Relaxed structures: amorphous Fe70Si17B13

A learned potential made each cell by melting and quenching, and DFT then relaxed it at 0 K.

A cell of the glass, with its volume free (B12Fe68Si17), relaxed in r2SCAN:
97
Lattice="10.228 0 0 0 10.228 0 0 0 10.228" pbc="T T T"
Fe 6.038 0.351 0.143
Si 3.698 9.616 0.174
Fe 3.324 6.935 0.271
Fe 7.163 4.918 0.409
Fe 1.441 8.871 0.447
Fe 1.613 4.915 0.622
Si 9.434 5.781 0.582
B 1.188 2.801 0.716
Fe 4.257 1.837 0.818
Fe 8.255 1.515 1.041
Fe 5.371 8.331 1.149
Fe 2.07 0.811 1.186
Fe 9.558 3.586 1.284
Si 9.74 9.952 1.432
Fe 7.428 7.012 1.582
B 3.259 5.277 1.734
Si 5.183 3.802 1.932
Si 1.16 7.116 1.941
Fe 2.672 3.184 2.028
Fe 7.238 9.56 2.211
Fe 5.095 6.203 2.309
Fe 3.158 8.677 2.338
Si 4.83 0.104 2.418
Fe 0.372 1.819 2.518
Fe 6.447 1.866 2.505
Fe 7.524 4.198 2.655
B 8.51 2.437 2.804
Fe 9.298 5.808 2.91
Fe 1.354 5.06 3.064
Fe 9.118 8.268 3.074
Fe 0.983 9.465 3.294
Si 2.381 1.044 3.561
Fe 8.77 0.584 3.731
Fe 3.627 4.732 3.668
Fe 4.322 2.253 3.76
Fe 5.355 8.281 3.931
Fe 6.969 6.451 4.035
Fe 9.633 3.473 4.12
Fe 3.055 7.172 4.156
Fe 5.771 4.136 4.276
Si 6.348 0.375 4.393
Fe 0.777 7.271 4.385
Fe 1.82 3.146 4.457
B 8.963 6.874 4.643
B 8.267 5.027 4.718
Fe 7.355 2.56 4.817
Fe 3.871 9.995 4.809
B 2.129 5.201 5.012
Fe 7.543 8.593 4.972
Fe 0.576 1.14 5.247
Si 9.78 9.189 5.321
Fe 0.071 5.349 5.422
Fe 4.777 5.985 5.394
B 9.21 2.246 5.636
B 6.749 5.254 5.898
Fe 1.908 9.042 5.884
Fe 5.198 1.908 5.955
Fe 3.657 3.92 6.085
Fe 8.082 0.553 6.272
Si 4.016 7.967 6.302
Fe 2.711 1.486 6.429
B 6.05 3.734 6.399
Fe 8.329 6.431 6.482
Fe 5.708 9.724 6.462
Fe 8.392 3.898 6.607
Fe 1.17 3.578 6.722
Fe 2.201 6.311 6.662
Fe 6.233 7.272 6.791
Fe 0.137 7.638 7.098
B 3.613 9.85 7.092
Fe 0.269 10.159 7.443
Fe 9.505 2.079 7.606
Fe 8.102 8.762 7.567
Fe 6.827 2.059 7.792
Si 10.025 5.401 7.756
B 1.236 1.857 7.98
Fe 4.311 6.189 7.986
Fe 6.649 4.944 8.121
Si 4.774 3.342 8.154
Fe 2.441 8.157 8.289
B 6.561 10.161 8.255
Fe 4.658 0.975 8.463
Si 2.409 5.044 8.636
Fe 4.911 8.691 8.634
Fe 2.374 0.284 8.682
Fe 8.325 0.557 9.04
Fe 8.292 6.77 8.992
Fe 0.464 3.643 9.107
Si 9.887 8.811 9.226
Fe 2.699 2.673 9.347
Si 8.402 3.244 9.32
Fe 0.794 6.757 9.466
Si 5.779 6.605 9.8
Fe 0.248 1.278 9.883
Si 7.346 8.71 9.985
Fe 4.347 4.639 10.111
Fe 6.304 2.753 10.173

A cell of the glass, with its volume free (B14Fe71Si17), relaxed in r2SCAN:
102
Lattice="10.3752 0 0 0 10.3752 0 0 0 10.3752" pbc="T T T"
Fe 3.774 3.633 0.066
Fe 8.062 6.172 0.122
Fe 9.595 0.08 0.356
B 8.54 1.974 0.418
Fe 7.706 8.589 0.425
Fe 4.552 1.382 0.468
B 1.729 3.858 0.481
B 4.096 5.621 0.504
Fe 1.903 9.139 0.59
Fe 0.083 2.634 0.772
Fe 7.075 0.521 1.031
Fe 6.683 2.892 0.965
Fe 5.578 7.194 1.019
Fe 4.339 9.302 1.168
B 2.893 4.764 1.547
Si 6.484 5.126 1.517
Fe 8.73 4.225 1.581
B 1.202 7.329 1.668
B 0.276 8.888 1.91
Fe 3.203 6.818 1.962
Fe 0.834 5.117 2.069
Si 2.988 0.542 2.21
Fe 0.554 0.594 2.241
Fe 2.252 2.784 2.178
Fe 9.596 7.094 2.164
Fe 4.722 3.758 2.319
Si 6.367 9.133 2.39
Fe 8.532 1.762 2.51
Fe 7.378 6.89 2.77
Fe 8.735 9.461 2.783
Si 6.063 1.742 2.907
Fe 2.27 8.81 3.036
Fe 0.082 3.032 3.382
Fe 7.099 3.952 3.464
Fe 5.224 6.111 3.519
Fe 2.953 4.775 3.684
Si 9.229 5.176 3.655
Fe 4.548 8.498 3.67
Fe 3.855 2.071 3.92
Fe 1.181 6.709 3.929
B 3.275 6.882 3.997
Fe 0.332 9.149 4.221
Fe 1.652 1.065 4.302
B 1.968 3.089 4.273
B 3.378 10.191 4.314
Fe 9.542 0.995 4.482
Fe 7.068 8.546 4.506
Fe 5.467 0.187 4.582
Fe 9.15 7.312 4.576
B 7.584 0.315 4.727
Si 5.047 4.017 4.756
Fe 0.756 4.67 5.114
Fe 6.717 2.181 5.285
Fe 8.791 3.428 5.253
Fe 6.959 5.686 5.281
B 2.052 9.862 5.505
Fe 2.562 7.906 5.614
Si 8.904 9.344 5.74
Fe 3.817 5.816 5.765
Fe 5.401 7.952 5.948
Si 0.484 2.369 6.048
Si 4.327 1.946 6.138
Fe 2.671 3.635 6.243
Si 9.268 5.688 6.266
Fe 3.993 9.945 6.35
Fe 0.348 0.041 6.546
Fe 0.294 7.854 6.564
Fe 8.6 1.197 6.733
Fe 6.834 9.861 6.703
Fe 7.881 7.518 6.881
Fe 5.381 3.847 7.08
Si 1.64 5.741 7.104
B 2.139 9.301 7.23
Si 5.586 6.084 7.329
Fe 2.202 1.169 7.371
Si 7.555 3.13 7.385
Fe 9.913 3.878 7.589
Fe 3.838 7.711 7.661
Fe 5.508 1.032 7.825
B 5.233 9.258 7.824
Fe 7.686 5.481 8.122
Fe 8.919 9.43 8.28
Fe 3.681 2.543 8.424
Fe 3.546 5.334 8.466
Fe 9.977 6.346 8.472
Fe 1.718 7.669 8.591
Fe 10.089 1.719 8.771
Fe 1.603 3.656 8.799
Fe 6.208 7.696 8.891
Fe 0.915 9.908 8.865
B 8.307 7.506 8.974
Fe 3.464 9.935 8.981
Fe 7.633 1.157 9.088
Si 5.861 2.906 9.229
Fe 8.305 3.634 9.578
Fe 5.735 5.179 9.652
Si 5.912 9.92 9.678
Si 3.692 7.58 10.002
Si 10.239 4.883 10.232
Fe 2.022 1.438 10.279
Fe 1.942 5.962 10.308
Fe 10.13 7.942 10.281

A cell of the glass, with its volume free (B12Fe69Si17), relaxed in r2SCAN:
98
Lattice="10.2546 0 0 0 10.2546 0 0 0 10.2546" pbc="T T T"
Fe 6.123 6.487 0.036
Fe 4.851 0.17 0.095
Fe 2.873 1.455 0.148
Fe 8.481 7.823 0.081
B 0.99 2.243 0.235
Si 4.71 4.689 0.183
B 8.95 3.668 0.324
Si 4.292 8.209 0.275
Si 6.629 1.58 0.35
Fe 9.115 1.752 0.559
Fe 6.919 3.859 0.676
Fe 0.986 0.216 1.113
B 3.073 9.845 1.125
Fe 1.911 8.078 1.167
Fe 7.56 9.88 1.17
Fe 0.44 4.05 1.299
B 9.886 8.798 1.34
Si 1.989 5.742 1.406
Fe 4.744 2.688 1.58
Si 7.658 6.182 1.716
Fe 4.117 6.394 1.726
Fe 10.086 6.64 1.696
Fe 6.147 8.063 1.902
Si 2.38 2.872 1.977
Fe 5.522 0.439 2.584
Fe 7.386 1.995 2.592
Si 9.95 2.294 2.611
Fe 8.734 4.323 2.633
Fe 5.776 4.749 2.644
Fe 9.257 0.184 2.652
Fe 3.048 0.817 2.819
Fe 3.942 8.754 2.826
Fe 8.419 8.158 2.9
B 0.653 5.182 3.181
Fe 0.639 8.755 3.174
B 7.395 10.04 3.29
Fe 3.237 4.731 3.559
Fe 2.274 6.996 3.713
Fe 1.263 3.271 3.944
Fe 0.783 0.782 4.017
Fe 4.611 2.572 4.029
Si 4.771 6.617 4.012
Fe 7.249 6.175 4.051
Fe 10.051 6.804 4.191
Si 7.122 3.596 4.274
Fe 6.285 8.643 4.332
Si 2.421 9.462 4.475
B 1.335 5.24 4.849
Si 4.664 0.183 4.906
Fe 6.837 1.061 4.926
Fe 9.078 2.185 4.895
Fe 9.372 4.711 5.046
Fe 8.844 9.674 4.984
Si 2.484 1.739 5.305
Fe 5.275 4.465 5.592
Fe 4.001 8.321 5.608
Fe 2.944 3.888 5.842
Fe 8.42 7.43 5.81
Fe 0.757 8.627 5.833
Fe 3.093 6.159 6.081
Fe 5.782 6.892 6.143
Si 7.413 5.327 6.247
Fe 0.421 0.844 6.427
Fe 0.676 3.383 6.355
Fe 7.431 3.032 6.504
Fe 4.503 1.929 6.632
Fe 0.596 6.364 6.666
Fe 6.739 9.185 6.668
Fe 2.738 0.011 6.867
Fe 8.3 0.806 7.014
B 9.374 2.517 7.319
B 5.787 3.153 7.559
Fe 9.155 4.829 7.637
Si 2.376 7.941 7.57
Fe 9.274 8.879 7.626
B 0.995 9.534 7.764
Fe 4.129 4.488 7.944
Si 1.82 4.781 7.914
Fe 4.598 9.188 7.931
Fe 2.356 2.309 8.003
Fe 6.145 0.965 8.11
Fe 7.42 7.021 8.069
Si 4.948 6.805 8.226
B 3.923 0.884 8.51
Fe 6.467 4.827 8.479
B 9.446 6.94 8.485
Fe 0.226 0.969 8.809
Fe 7.93 2.739 8.87
Fe 0.164 3.442 9.051
Si 8.324 0.086 9.263
Fe 4.866 2.622 9.319
Fe 2.545 9.63 9.294
Fe 2.972 6.57 9.433
Fe 6.457 8.787 9.397
Fe 0.629 5.976 9.6
Fe 0.431 8.474 9.592
Fe 8.593 5.44 9.918
Fe 2.505 3.948 10.05

A cell of the glass, with its volume free (B14Fe71Si17), relaxed in r2SCAN:
102
Lattice="10.3573 0 0 0 10.3573 0 0 0 10.3573" pbc="T T T"
Si 9.42 5.634 0.133
Fe 4.59 6.008 0.146
Si 1.816 6.063 0.057
Fe 8.297 10.151 0.274
Si 5.78 0.126 0.385
Fe 7.389 2.101 0.62
Fe 3.346 3.948 0.622
Fe 9.892 1.828 0.804
Si 5.692 3.815 0.803
Fe 0.853 4.052 0.794
Fe 3.216 7.851 0.824
Fe 10.119 8.135 0.863
Fe 6.074 8.172 0.974
Fe 1.743 10.054 1.099
Fe 3.509 1.675 1.519
B 5.563 1.852 1.673
Fe 8.546 4.136 1.821
Fe 8.161 6.522 1.894
Fe 5.872 5.65 2.149
Fe 0.508 6.091 2.104
Si 8.122 8.763 2.119
Fe 4.268 9.523 2.128
Fe 2.975 5.846 2.238
B 4.636 7.277 2.21
Si 1.321 1.656 2.261
B 2.302 3.701 2.408
Fe 10.05 10.166 2.43
Fe 6.802 0.273 2.528
Si 1.432 8.26 2.574
Si 8.613 1.831 2.87
Fe 6.597 3.098 2.976
Fe 0.289 3.499 3.078
Fe 4.324 3.834 3.082
Fe 4.789 1.177 3.449
Fe 6.218 7.993 3.56
Fe 2.375 10.301 3.636
Si 7.393 5.443 3.814
Fe 3.437 7.878 3.815
Fe 9.722 5.424 3.923
Fe 2.658 2.413 4.08
Fe 8.882 7.643 4.06
Si 4.597 5.959 4.189
Fe 2.102 4.964 4.266
B 4.345 9.6 4.316
Fe 0.114 1.341 4.442
Fe 8.346 10.141 4.394
Fe 8.57 3.479 4.623
Si 0.286 9.277 4.644
B 6.076 9.981 4.573
Fe 1.254 7.153 4.759
Fe 6.743 1.71 4.874
B 4.799 2.664 4.868
Fe 5.898 4.339 5.316
B 7.183 8.606 5.377
Fe 0.614 3.428 5.507
Fe 4.347 0.766 5.798
Fe 2.553 9.282 5.817
Fe 7.27 6.558 5.885
Si 2.003 1.304 6.041
Fe 5.103 8.468 5.964
Fe 9.905 6.057 6.079
Fe 3.416 6.744 6.11
B 7.321 3.248 6.221
Fe 3.371 3.497 6.191
Fe 9.102 8.407 6.329
Fe 6.858 0.006 6.488
Fe 0.018 0.108 6.604
Fe 8.681 1.773 6.597
Si 1.702 5.262 6.682
Si 9.271 4.053 7.095
Fe 5.725 2.37 7.211
Fe 0.988 7.543 7.397
Si 5.449 6.265 7.471
B 8.544 10.242 7.561
Fe 0.833 2.53 7.655
Fe 7.029 4.542 7.698
Fe 7.113 8.25 7.662
Si 3.241 8.536 7.908
Fe 3.423 1.682 7.954
Fe 8.698 6.306 8.09
Fe 5.116 10.172 8.116
Fe 1.659 10.341 8.294
Fe 3.143 6.165 8.471
Fe 4.8 4.236 8.688
Fe 0.49 5.079 8.671
Fe 9.694 9.013 8.67
Fe 7.158 1.039 8.787
Si 2.446 3.772 8.825
Fe 9.64 1.167 8.905
B 6.607 3.199 9.209
B 10.249 7.112 9.244
Fe 5.1 7.926 9.18
Fe 8.74 3.532 9.402
B 6.761 9.232 9.423
B 0.349 2.998 9.518
Fe 1.516 8.385 9.633
Fe 4.888 2.037 9.818
Fe 6.987 5.498 10.034
Fe 8.068 7.698 10.009
Fe 3.544 10.067 9.95
Fe 1.879 1.723 10.066
B 0.121 10.142 10.255
